Relaxed structures from a DFT study of an ordered monolayer of the thiol C18H38S (R-SH → RS* + H*, R = octadecyl, H* on a surface anion) on bare monoclinic WO3(001)

They can include metastable forms, forms that only their symmetry keeps from distorting, and reference structures, such as a clean host or a free molecule. Many lattices were held, and may come from another functional. Learned potentials proposed many of the starting structures, and made any amorphous part.

A slab (36 C, 76 H, 48 O, 2 S and 16 W atoms), relaxed in rev-vdW-DF2 with the first 32 atoms held:
178
Lattice="5.1873 5.2081 0 -5.2289 5.2081 0 0 0 60" pbc="T T F"
O -1.098 1.441 1.007
O -0.805 6.32 1
O -2.29 4.812 2.746
O 2.88 4.854 2.699
W -1.08 6.256 2.661
W 4.048 6.331 2.662
O -4.856 5.127 2.781
O -2.564 7.489 2.782
O 0.109 2.528 3.24
O 0.368 5.108 3.168
O 2.628 7.508 3.171
O 0.051 7.768 3.194
W 1.564 3.659 3.407
W -3.744 3.763 3.408
O 4.067 5.947 4.964
O -1.424 6.228 4.976
O 1.916 3.687 5.095
O -3.694 4.072 5.104
W -1.072 1.102 6.664
O 0.459 2.131 6.727
O -2.209 2.538 6.728
O 0.05 4.708 6.725
W -1.014 6.202 6.665
O 0.395 7.387 6.667
O 2.626 5.152 7.223
O -2.19 7.699 7.233
O -0.018 9.959 7.222
W 1.601 3.622 7.293
W -3.709 3.694 7.293
O -2.533 5.107 7.284
O -0.984 1.367 8.868
O -0.675 6.237 8.857
O 1.202 3.577 9.013
O 1.502 8.452 8.999
O -2.037 4.602 10.622
O 3.126 4.644 10.556
W 4.224 6.15 10.589
W -1.026 6.171 10.593
O -4.631 5.121 10.653
O -2.556 7.254 10.657
O 0.55 5.148 11.106
O 2.675 7.22 11.107
O 0.022 7.737 11.133
O 0.086 2.483 11.209
W 1.588 3.586 11.172
W 1.595 8.746 11.165
O 4.205 5.767 12.774
O -1.335 6.085 12.77
O 1.988 3.601 12.896
O -3.496 3.882 12.894
W -0.937 0.94 14.5
O 0.093 2.493 14.506
W -1.04 6.197 14.511
O 2.672 7.203 14.641
O 0.033 7.737 14.583
O 0.547 5.145 14.652
O -4.649 5.125 15.009
O -2.563 7.217 15.012
W 1.61 3.609 15.098
O -2 4.621 15.073
W 1.621 8.747 15.102
O 3.167 4.667 15.161
O 1.208 3.56 16.793
O 1.542 8.467 16.813
H -1.169 2.729 17.238
S -0.787 1.436 17.339
H -2.934 5.478 17.313
S -0.706 6.43 17.309
H -0.095 5.221 17.437
H 2.213 5.63 17.35
C -2.302 5.957 18.071
C 2.869 6.022 18.136
H -2.78 6.911 18.351
H 2.375 6.892 18.591
H 3.717 4.106 18.703
H -1.474 4.176 18.961
H -3.981 4.035 19.067
H 1.258 3.978 19.068
C 3.18 4.951 19.176
C -2.087 5.045 19.274
C 1.895 4.444 19.839
C -3.397 4.524 19.868
H 3.863 5.366 19.941
H -1.494 5.571 20.046
H 1.324 5.306 20.237
H -4.009 5.37 20.233
H 0.29 7.516 20.647
H -2.419 7.841 20.6
H 0.333 2.291 20.653
H -2.43 2.758 20.664
C 2.139 3.438 20.961
C -3.151 3.529 21.003
C 0.845 2.815 21.486
C 0.765 8.048 21.496
H 0.151 3.616 21.808
H 2.68 3.929 21.794
H 0.031 8.809 21.824
H -2.657 4.045 21.851
H -0.69 5.796 22.28
H 4.523 5.812 22.279
H -3.415 6.286 22.339
H 1.778 6.319 22.32
C 1.073 1.843 22.642
C 1.025 7.067 22.639
C -0.199 1.147 23.126
C -0.231 6.347 23.126
H -0.942 1.906 23.44
H -0.986 7.093 23.443
H 1.535 2.387 23.49
H 1.485 7.611 23.488
H -1.668 4.094 23.921
H 3.53 4.11 23.918
H -4.417 4.635 23.962
H 0.798 4.634 23.96
C 0.057 0.173 24.276
C 0.038 5.376 24.276
C -1.212 4.648 24.766
C 3.99 4.658 24.764
H 0.513 0.722 25.123
H -1.971 5.39 25.084
H 3.235 5.401 25.086
H 0.493 5.93 25.121
H -0.175 2.939 25.597
H -2.667 7.604 25.554
H 2.548 7.6 25.559
H -0.205 8.151 25.585
C -0.936 3.678 25.914
C -0.964 8.89 25.908
C -2.185 2.947 26.405
C -2.212 8.158 26.399
H -2.945 3.688 26.721
H 2.258 3.69 26.717
H -0.482 4.233 26.759
H -0.506 9.44 26.754
H -1.155 1.234 27.239
H -3.645 5.911 27.201
H 1.566 5.912 27.205
H -1.18 6.444 27.229
C -1.935 7.189 27.548
C -1.911 1.979 27.555
C -3.188 6.467 28.043
C 2.023 6.467 28.049
H 1.286 2.008 28.353
H -1.452 2.534 28.397
H 1.268 7.216 28.359
H -1.475 7.743 28.389
H 0.562 4.243 28.84
H 0.542 9.451 28.835
H -2.176 4.749 28.89
H 3.031 4.746 28.894
C -2.926 5.502 29.199
C 2.282 5.5 29.204
C -4.193 4.797 29.682
C 1.015 4.795 29.687
H 0.285 0.346 29.979
H 0.266 5.553 29.985
H 2.741 6.05 30.05
H -2.469 6.054 30.045
H -0.496 2.609 30.486
H 1.981 3.057 30.544
H -0.518 7.82 30.476
H 1.959 8.267 30.542
C 1.248 3.829 30.848
C 1.226 9.04 30.844
C -0.034 3.152 31.333
C -0.058 8.362 31.325
H -0.764 3.928 31.629
H -0.789 9.137 31.62
H -3.496 4.375 31.689
H 1.717 4.373 31.692
H 0.914 1.397 32.218
H 0.89 6.608 32.212
C 0.197 2.188 32.495
C 0.169 7.396 32.487
H -0.738 1.697 32.809
H -0.767 6.902 32.793
H 0.609 2.716 33.371
H 0.573 7.923 33.366

A slab (36 C, 76 H, 48 O, 2 S and 16 W atoms), relaxed in rev-vdW-DF2 with the first 32 atoms held:
178
Lattice="5.1873 5.2081 0 -5.2289 5.2081 0 0 0 60" pbc="T T F"
O -1.098 1.441 1.007
O -0.805 6.32 1
O -2.29 4.812 2.746
O 2.88 4.854 2.699
W -1.08 6.256 2.661
W 4.048 6.331 2.662
O -4.856 5.127 2.781
O -2.564 7.489 2.782
O 0.109 2.528 3.24
O 0.368 5.108 3.168
O 2.628 7.508 3.171
O 0.051 7.768 3.194
W 1.564 3.659 3.407
W -3.744 3.763 3.408
O 4.067 5.947 4.964
O -1.424 6.228 4.976
O 1.916 3.687 5.095
O -3.694 4.072 5.104
W -1.072 1.102 6.664
O 0.459 2.131 6.727
O -2.209 2.538 6.728
O 0.05 4.708 6.725
W -1.014 6.202 6.665
O 0.395 7.387 6.667
O 2.626 5.152 7.223
O -2.19 7.699 7.233
O -0.018 9.959 7.222
W 1.601 3.622 7.293
W -3.709 3.694 7.293
O -2.533 5.107 7.284
O -0.984 1.367 8.868
O -0.675 6.237 8.857
O 1.204 3.585 9.013
O 1.502 8.464 9.002
O -2.035 4.608 10.646
O 3.129 4.646 10.571
W -1.026 6.182 10.594
W 4.22 6.16 10.59
O -2.561 7.255 10.645
O -4.632 5.129 10.675
O 0.55 5.154 11.12
O 2.665 7.222 11.088
O 0.017 7.746 11.124
O 0.077 2.494 11.193
W 1.586 3.591 11.173
W 1.594 8.753 11.171
O 4.193 5.83 12.773
O -1.334 6.124 12.786
O 1.98 3.564 12.896
O -3.499 3.845 12.908
W -1.028 6.192 14.526
W 4.227 6.153 14.509
O 0.081 2.5 14.577
O 0.552 5.136 14.631
O 0.03 7.736 14.64
O 2.665 7.199 14.727
O -4.643 5.138 14.976
W -3.573 3.564 15.127
W 1.609 3.597 15.115
O -1.998 4.614 15.065
O 3.181 4.644 15.096
O -2.553 7.203 15.072
O 1.28 3.623 16.818
O 1.494 8.544 16.844
H 0.658 1.256 17.242
H 0.713 6.404 17.276
H -1.518 8.377 17.329
S -0.661 1 17.394
S -0.61 6.128 17.363
H -1.448 3.284 17.519
C -1.124 7.725 18.12
C -1.098 2.559 18.263
H -0.211 8.192 18.513
H -0.168 2.949 18.696
H -3.016 6.924 18.818
H 2.187 6.945 18.904
H 2.102 4.197 19.02
H -3.131 4.211 19.089
C -2.154 7.491 19.22
C -2.154 2.307 19.33
C 2.578 3.601 19.819
C -2.676 3.623 19.908
H -1.711 6.855 20.009
H 3.459 6.882 20.133
H 3.442 4.193 20.176
H -1.828 4.225 20.287
H 0.41 5.169 20.598
H 0.796 2.688 20.654
H -4.845 5.217 20.666
H 0.689 7.945 20.676
C 1.589 3.395 20.967
C 1.49 8.628 21.024
C 0.941 4.694 21.448
C -4.325 4.724 21.513
H 2.104 2.903 21.816
H -3.527 5.425 21.827
H 1.728 5.411 21.752
H 1.972 8.11 21.877
H -1.25 6.234 22.24
H -0.804 3.747 22.313
H 3.914 6.283 22.312
H -0.898 9.001 22.362
C -0.03 4.483 22.609
C -0.116 9.724 22.667
C -0.709 5.766 23.088
C 4.449 5.802 23.155
H 0.061 6.5 23.394
H 0.04 1.317 23.468
H 0.512 4.02 23.458
H 0.418 9.247 23.513
H -2.451 4.798 23.935
H -2.908 7.282 23.897
H 2.703 4.838 23.994
H 2.253 7.322 23.962
C -1.682 5.533 24.244
C 3.474 5.569 24.308
C -2.366 6.807 24.739
C 2.793 6.843 24.804
H -1.626 2.366 25.122
H -1.139 5.061 25.086
H -1.599 7.54 25.055
H 4.013 5.093 25.151
H 0.653 3.096 25.55
H -4.106 5.824 25.573
H 1.052 5.859 25.634
H 0.585 8.339 25.613
C -3.341 6.56 25.89
C 1.818 6.594 25.953
C 1.198 2.62 26.39
C 1.128 7.862 26.453
H 1.963 3.356 26.707
H -2.799 6.084 26.731
H -3.293 3.389 26.771
H 2.359 6.117 26.794
H -0.542 1.637 27.226
H -1.003 4.116 27.204
H -0.612 6.879 27.287
H -1.071 9.358 27.27
C 0.226 2.369 27.542
C 0.157 7.61 27.605
C -0.457 3.641 28.044
C -0.525 8.881 28.108
H 0.77 1.891 28.38
H 0.314 4.374 28.352
H 0.7 7.13 28.442
H 0.246 9.613 28.419
H -2.646 5.152 28.839
H -2.198 2.674 28.896
H 2.519 5.185 28.904
H -2.267 7.913 28.957
C -1.425 3.406 29.203
C -1.494 8.643 29.266
C -2.1 4.689 29.685
C 3.062 4.719 29.75
H -0.883 2.935 30.047
H -1.324 5.423 29.977
H 3.838 5.45 30.046
H -0.953 8.17 30.11
H 0.97 1.035 30.477
H 0.922 6.287 30.54
H 1.301 3.797 30.612
H 1.335 8.968 30.555
C -3.066 4.482 30.851
C 2.092 4.512 30.913
C -3.721 5.779 31.326
C 1.446 5.812 31.391
H -2.934 6.5 31.615
H -2.529 4.011 31.697
H 2.239 6.522 31.691
H 2.625 4.034 31.759
H -0.3 10.072 32.224
H -0.341 4.916 32.265
C -4.687 5.574 32.492
C 0.468 5.611 32.547
H 0.063 1.311 32.796
H 0.001 6.561 32.855
H -4.163 5.165 33.372
H 0.977 5.188 33.428

A slab (18 C, 38 H, 48 O, 1 S and 16 W atoms), relaxed in rev-vdW-DF2 with the first 32 atoms held:
121
Lattice="5.1873 5.2081 0 -5.2289 5.2081 0 0 0 60" pbc="T T F"
O -1.098 1.441 1.007
O -0.805 6.32 1
O -2.29 4.812 2.746
O 2.88 4.854 2.699
W -1.08 6.256 2.661
W 4.048 6.331 2.662
O -4.856 5.127 2.781
O -2.564 7.489 2.782
O 0.109 2.528 3.24
O 0.368 5.108 3.168
O 2.628 7.508 3.171
O 0.051 7.768 3.194
W 1.564 3.659 3.407
W -3.744 3.763 3.408
O 4.067 5.947 4.964
O -1.424 6.228 4.976
O 1.916 3.687 5.095
O -3.694 4.072 5.104
W -1.072 1.102 6.664
O 0.459 2.131 6.727
O -2.209 2.538 6.728
O 0.05 4.708 6.725
W -1.014 6.202 6.665
O 0.395 7.387 6.667
O 2.626 5.152 7.223
O -2.19 7.699 7.233
O -0.018 9.959 7.222
W 1.601 3.622 7.293
W -3.709 3.694 7.293
O -2.533 5.107 7.284
O -0.984 1.367 8.868
O -0.675 6.237 8.857
O 1.2 3.577 9.012
O 1.516 8.439 8.997
O -2.031 4.6 10.624
O 3.117 4.645 10.556
O -4.623 5.101 10.611
W 4.244 6.128 10.575
W -1.025 6.18 10.595
O -2.549 7.26 10.655
O 0.541 5.139 11.124
O 2.699 7.214 11.145
O 0.039 7.728 11.137
O 0.094 2.459 11.215
W 1.581 3.585 11.188
W 1.622 8.732 11.17
O 4.277 5.665 12.738
O -1.361 6.098 12.788
O 1.98 3.59 12.909
O -3.5 3.913 12.893
W 4.255 6.077 14.439
W -1.047 6.233 14.528
O 0.075 7.719 14.547
O 0.108 2.413 14.599
O 0.503 5.105 14.638
O 2.732 7.211 14.562
W -3.52 3.519 15.112
O -2.027 4.658 15.119
O -4.703 5.074 15.11
O -2.537 7.263 15.063
W 1.564 3.62 15.167
O 3.124 4.725 15.207
O 1.173 3.612 16.849
O 1.61 8.318 16.789
H -3.587 5.847 17.217
S -0.64 6.566 17.295
H 0.519 5.882 17.469
H -1.64 4.409 17.782
H 4.659 4.886 17.973
C -1.72 5.415 18.22
C -3.16 5.911 18.231
H -3.196 6.977 18.514
H 2.348 4.145 18.815
C 4.915 5.207 19.003
H -0.58 1.06 19.09
H -3.722 4.01 19.094
C -3.993 5.075 19.205
H -1.315 5.389 19.243
H 0.104 3.306 19.629
C 2.625 4.431 19.847
H -0.768 8.505 19.888
C 4.139 4.352 20.002
H 2.291 5.48 19.973
H -3.731 5.356 20.244
H -2.181 2.487 20.437
H 2.227 2.492 20.72
C 0.364 3.589 20.668
C 1.879 3.537 20.836
H 0.026 4.637 20.795
H 4.422 4.645 21.033
H 0.721 6.87 21.258
H -0.065 1.65 21.526
C -1.914 2.774 21.473
C -0.399 2.699 21.646
H -2.245 3.824 21.588
H 2.146 3.825 21.873
H -1.556 6.046 22.1
C 0.991 7.173 22.29
H 2.841 6.053 22.351
H 0.657 8.223 22.388
C 2.507 7.102 22.459
H -0.133 2.981 22.684
H -3.832 5.279 22.945
C -1.285 6.364 23.127
H 0.571 5.253 23.198
H -1.622 7.415 23.214
C 0.232 6.303 23.292
H 2.773 7.396 23.493
H 4.293 4.466 23.764
H -1.707 4.454 24.049
C -3.559 5.57 23.98
H 1.332 1.41 24.095
C -2.041 5.505 24.139
H 0.498 6.614 24.321
C 4.584 4.749 24.79
H 1.214 8.844 24.847
C -4.316 4.68 24.967
H 4.209 5.77 24.966
H -1.767 5.824 25.163
H -1.169 9.281 25.484
H -4.048 4.973 25.999

A slab (18 C, 38 H, 48 O, 1 S and 16 W atoms), relaxed in rev-vdW-DF2 with the first 32 atoms held:
121
Lattice="5.1873 5.2081 0 -5.2289 5.2081 0 0 0 60" pbc="T T F"
O -1.098 1.441 1.007
O -0.805 6.32 1
O -2.29 4.812 2.746
O 2.88 4.854 2.699
W -1.08 6.256 2.661
W 4.048 6.331 2.662
O -4.856 5.127 2.781
O -2.564 7.489 2.782
O 0.109 2.528 3.24
O 0.368 5.108 3.168
O 2.628 7.508 3.171
O 0.051 7.768 3.194
W 1.564 3.659 3.407
W -3.744 3.763 3.408
O 4.067 5.947 4.964
O -1.424 6.228 4.976
O 1.916 3.687 5.095
O -3.694 4.072 5.104
W -1.072 1.102 6.664
O 0.459 2.131 6.727
O -2.209 2.538 6.728
O 0.05 4.708 6.725
W -1.014 6.202 6.665
O 0.395 7.387 6.667
O 2.626 5.152 7.223
O -2.19 7.699 7.233
O -0.018 9.959 7.222
W 1.601 3.622 7.293
W -3.709 3.694 7.293
O -2.533 5.107 7.284
O -0.984 1.367 8.868
O -0.675 6.237 8.857
O 1.199 3.575 9.012
O 1.516 8.449 9
O 3.116 4.645 10.549
O -2.031 4.606 10.643
O -4.627 5.11 10.63
W 4.23 6.134 10.577
W -1.02 6.185 10.596
O -2.551 7.257 10.651
O 0.545 5.141 11.124
O 2.692 7.22 11.137
O 0.035 7.734 11.129
O 0.09 2.462 11.222
W 1.58 3.58 11.186
W 1.616 8.746 11.177
O 4.244 5.678 12.739
O -1.336 6.113 12.793
O 1.994 3.58 12.903
O -3.515 3.897 12.907
W 4.304 6.031 14.451
W -0.941 6.135 14.52
O 0.571 7.228 14.516
O -1.961 2.37 14.622
O 0.162 4.598 14.628
O 0.606 1.937 14.657
W -3.47 3.479 15.137
O 2.795 5.069 15.146
O -2.015 7.618 15.069
O 0.13 9.806 15.12
W 1.665 3.52 15.17
O -2.378 5.006 15.155
O 1.72 8.287 16.816
O 1.316 3.446 16.858
H -3.369 5.772 17.257
S -0.296 6.206 17.284
H -0.731 7.459 17.564
H -1.48 4.265 17.921
H -0.367 10.046 17.995
C -1.525 5.304 18.289
C -2.951 5.833 18.274
H -2.965 6.901 18.55
H 2.526 4.068 18.834
C 5.106 5.143 19.033
H -0.399 0.992 19.127
H -3.534 3.949 19.158
C -3.804 5.016 19.251
H -1.124 5.305 19.315
H 0.3 3.211 19.657
C 2.812 4.346 19.865
H -0.571 8.428 19.906
H 2.474 5.393 19.993
C -0.902 9.481 20.019
H -3.555 5.309 20.29
H -1.982 2.39 20.465
C 0.56 3.494 20.695
H -2.801 7.611 20.742
H 0.222 4.541 20.821
C 2.076 3.447 20.858
H -0.622 9.766 21.053
H 0.919 6.77 21.287
C -1.716 2.678 21.502
H 0.134 1.557 21.559
H -2.049 3.728 21.616
C -0.2 2.605 21.676
H 2.346 3.737 21.893
H -1.355 5.942 22.129
C 1.188 7.075 22.318
H 3.039 5.957 22.377
H 0.854 8.125 22.415
C 2.705 7.006 22.486
H 0.064 2.89 22.713
H -3.628 5.176 22.97
H 0.773 5.157 23.23
C -1.086 6.263 23.156
H -1.426 7.312 23.241
C 0.432 6.206 23.322
H 2.971 7.299 23.521
H -0.733 9.569 23.779
C -3.359 5.466 24.005
H -1.505 4.352 24.079
H -3.698 6.514 24.121
C -1.841 5.403 24.168
H 0.697 6.52 24.35
C -0.446 9.851 24.806
H 1.413 8.739 24.869
C -4.118 4.575 24.989
H 4.407 5.665 24.982
H -1.569 5.723 25.193
H -0.973 9.175 25.498
H -3.854 4.866 26.022
